Relaxed structures: P-6m2 WN(10-12) on I-42d CuBS2(110)

4 cells of WN(10-12) on 2 of CuBS2(110), with [1-210] along [1-11]; the film is strained by +0.5% and −2.9% in the plane and +1.6% along its normal. The learned potential PET-MAD placed the film on the substrate, for up to three pairs of terminations. DFT then relaxed up to 6 Å on each side of the interface, with the rest of the substrate held and the rest of the film rigid, and the same atoms of each slab alone.

The interface (22 B, 22 Cu, 40 N, 44 S and 40 W atoms), relaxed in r2SCAN+rVV10:
168
Lattice="5.7163 0 0 -2.7754 11.0907 0 0 0 44.8" pbc="T T F"
S 1.771 0.598 6.529
S 0.383 6.143 6.529
S 4.419 3.592 7.154
S 3.031 9.137 7.154
Cu 2.413 2.559 7.317
Cu 1.025 8.105 7.317
B -0.969 5.457 7.46
B -2.356 11.002 7.46
Cu 2.653 0.029 8.557
S 4.896 0.784 8.556
Cu 1.266 5.575 8.557
S 3.508 6.33 8.556
B -0.667 2.723 8.752
B -2.055 8.269 8.752
S 1.162 3.327 8.976
S -0.226 8.872 8.976
S 4.027 3.298 10.328
S 2.64 8.843 10.328
B 2.168 2.778 10.526
Cu 4.332 5.52 10.528
B 0.781 8.323 10.526
Cu 2.944 11.065 10.528
S 2.088 0.84 10.68
S 0.7 6.385 10.68
S 1.391 3.612 12.088
S 0.003 9.158 12.088
B 2.858 0 12.274
Cu -0.694 2.773 12.274
B 1.47 5.545 12.274
Cu -2.082 8.318 12.274
S 4.714 0.547 12.46
S 3.326 6.092 12.46
S 1.856 0.547 13.846
S 0.468 6.092 13.846
B 0 0 14.032
Cu 2.164 2.773 14.032
B -1.388 5.545 14.032
Cu 0.777 8.318 14.032
S 4.249 3.612 14.218
S 2.861 9.158 14.218
S 4.943 0.84 15.605
S 3.555 6.385 15.605
Cu 2.858 0 15.791
B -0.694 2.773 15.791
Cu 1.47 5.545 15.791
B -2.082 8.318 15.791
S 1.162 3.319 15.977
S -0.226 8.865 15.977
S 4.02 3.319 17.364
S 2.632 8.865 17.364
Cu 0 0 17.55
B 2.164 2.773 17.55
Cu -1.388 5.545 17.55
B 0.777 8.318 17.55
S 2.085 0.84 17.736
S 0.697 6.385 17.736
S 1.391 3.612 19.123
S 0.003 9.158 19.123
B 2.858 0 19.308
Cu -0.694 2.773 19.308
B 1.47 5.545 19.308
Cu -2.082 8.318 19.308
S 4.714 0.547 19.494
S 3.326 6.092 19.494
S 1.893 0.507 20.907
S 0.441 6.11 20.884
Cu 2.143 2.724 21.022
B 4.299 5.522 21.066
Cu 0.774 8.351 21.09
B -2.757 11.074 21.063
S 4.2 3.589 21.242
S 2.851 9.149 21.285
S 3.568 6.366 22.647
S 5.061 0.79 22.66
B 4.975 2.738 22.785
Cu 1.526 5.479 22.804
B -2.055 8.326 22.834
Cu 0.242 10.894 22.812
S 1.093 3.317 22.887
S -0.222 8.712 23.086
S 3.87 2.829 24.402
B 2.064 3.513 24.451
S 2.917 8.398 24.651
B 0.041 9.674 24.683
Cu 2.865 6.081 25.041
Cu 3.922 0.632 25.14
S -0.052 5.711 25.227
S 1.223 0.769 25.609
W 1.363 9.524 26.32
W 1.487 4.225 26.406
W 4.19 4.227 26.442
W -1.518 9.596 26.364
N -0.115 2.773 27.311
N 2.768 2.752 27.331
N -0.067 8.237 27.301
N 2.783 8.226 27.353
W -0.136 0.677 27.54
W 2.718 0.688 27.533
W -0.075 6.192 27.568
W 2.772 6.209 27.7
N 1.351 10.42 28.4
N 4.216 4.893 28.5
N -1.467 10.426 28.451
N 1.314 4.898 28.561
W 1.31 2.784 28.867
W 4.186 2.767 28.871
W -1.486 8.334 28.9
W 1.353 8.335 28.907
N -0.117 1.408 29.685
N 2.753 1.42 29.673
N -0.083 6.964 29.768
N 2.783 6.976 29.78
W -0.044 10.448 30.106
W 2.813 10.432 30.108
W -0.105 4.877 30.161
W 2.758 4.869 30.159
N 4.176 3.502 30.924
N -1.486 9.08 30.944
N 1.369 9.083 30.944
N 1.323 3.495 30.958
W 1.312 1.386 31.393
W 4.141 1.399 31.433
W -1.521 6.967 31.436
W 1.348 6.963 31.423
N 2.715 0.022 32.254
N 5.573 0.022 32.254
N -0.102 5.568 32.254
N 2.756 5.568 32.254
W -0.121 3.467 32.672
W 2.737 3.467 32.672
W -0.08 9.012 32.672
W 2.778 9.012 32.672
N 1.3 2.085 33.516
N 4.158 2.085 33.516
N -1.517 7.63 33.516
N 1.342 7.63 33.516
W 1.323 5.524 33.933
W 4.181 5.524 33.933
W -1.494 11.069 33.933
W 1.364 11.069 33.933
N -0.115 4.153 34.807
N 2.744 4.153 34.807
N -0.073 9.698 34.807
N 2.785 9.698 34.807
W -0.131 2.083 35.151
W 2.727 2.083 35.151
W -0.09 7.629 35.151
W 2.768 7.629 35.151
N 1.29 0.696 35.944
N 4.148 0.696 35.944
N -1.527 6.242 35.944
N 1.331 6.242 35.944
W 1.311 4.123 36.499
W 4.17 4.123 36.499
W -1.505 9.668 36.499
W 1.353 9.668 36.499
N -0.122 2.76 37.139
N 2.736 2.76 37.139
N -0.081 8.306 37.139
N 2.777 8.306 37.139
W -0.148 0.718 37.59
W 2.71 0.718 37.59
W -0.107 6.264 37.59
W 2.752 6.264 37.59
N 1.321 5.161 38.324
N 4.179 5.161 38.324
N -1.496 10.706 38.324
N 1.363 10.706 38.324

The strained slab of P-6m2 WN(10-12) alone (40 N and 40 W atoms), relaxed in r2SCAN+rVV10:
80
Lattice="5.7163 0 0 -2.7754 11.0907 0 0 0 25.6" pbc="T T F"
W 1.307 4.208 6.899
W 4.165 4.208 6.899
W -1.511 9.753 6.899
W 1.347 9.753 6.898
N -0.109 2.712 7.602
N 2.749 2.712 7.602
N -0.068 8.257 7.602
N 2.79 8.257 7.602
W -0.115 0.7 7.964
W 2.744 0.7 7.964
W -0.074 6.246 7.964
W 2.785 6.246 7.964
N 1.351 4.932 8.817
N 4.209 4.932 8.817
N -1.466 10.478 8.817
N 1.392 10.478 8.817
W 1.32 2.791 9.227
W 4.178 2.791 9.227
W -1.497 8.336 9.227
W 1.361 8.336 9.227
N -0.117 1.433 10.113
N 2.742 1.433 10.113
N -0.075 6.978 10.113
N 2.783 6.978 10.113
W -0.093 4.894 10.502
W 2.765 4.893 10.502
W -0.051 10.439 10.502
W 2.807 10.439 10.502
N 1.326 3.519 11.285
N 4.184 3.519 11.285
N -1.491 9.064 11.285
N 1.367 9.064 11.285
W 1.303 1.42 11.787
W 4.161 1.42 11.787
W -1.514 6.965 11.787
W 1.344 6.965 11.787
N 2.721 0.037 12.616
N 5.579 0.037 12.616
N -0.096 5.582 12.616
N 2.762 5.582 12.616
W -0.116 3.482 13.034
W 2.743 3.482 13.034
W -0.074 9.027 13.034
W 2.784 9.027 13.034
N 1.306 2.1 13.878
N 4.164 2.1 13.878
N -1.511 7.645 13.878
N 1.347 7.645 13.878
W 1.328 5.539 14.294
W 4.187 5.539 14.294
W -1.488 11.084 14.294
W 1.37 11.084 14.294
N -0.109 4.168 15.169
N 2.749 4.168 15.169
N -0.068 9.713 15.169
N 2.791 9.713 15.169
W -0.125 2.098 15.513
W 2.733 2.098 15.513
W -0.084 7.643 15.513
W 2.774 7.643 15.513
N 1.295 0.711 16.305
N 4.153 0.711 16.305
N -1.521 6.256 16.305
N 1.337 6.256 16.305
W 1.317 4.138 16.861
W 4.175 4.138 16.861
W -1.5 9.683 16.861
W 1.358 9.683 16.861
N -0.117 2.775 17.501
N 2.742 2.775 17.501
N -0.075 8.32 17.501
N 2.783 8.32 17.501
W -0.142 0.733 17.952
W 2.716 0.733 17.952
W -0.101 6.278 17.952
W 2.757 6.278 17.952
N 1.327 5.176 18.686
N 4.185 5.176 18.686
N -1.49 10.721 18.686
N 1.368 10.721 18.686
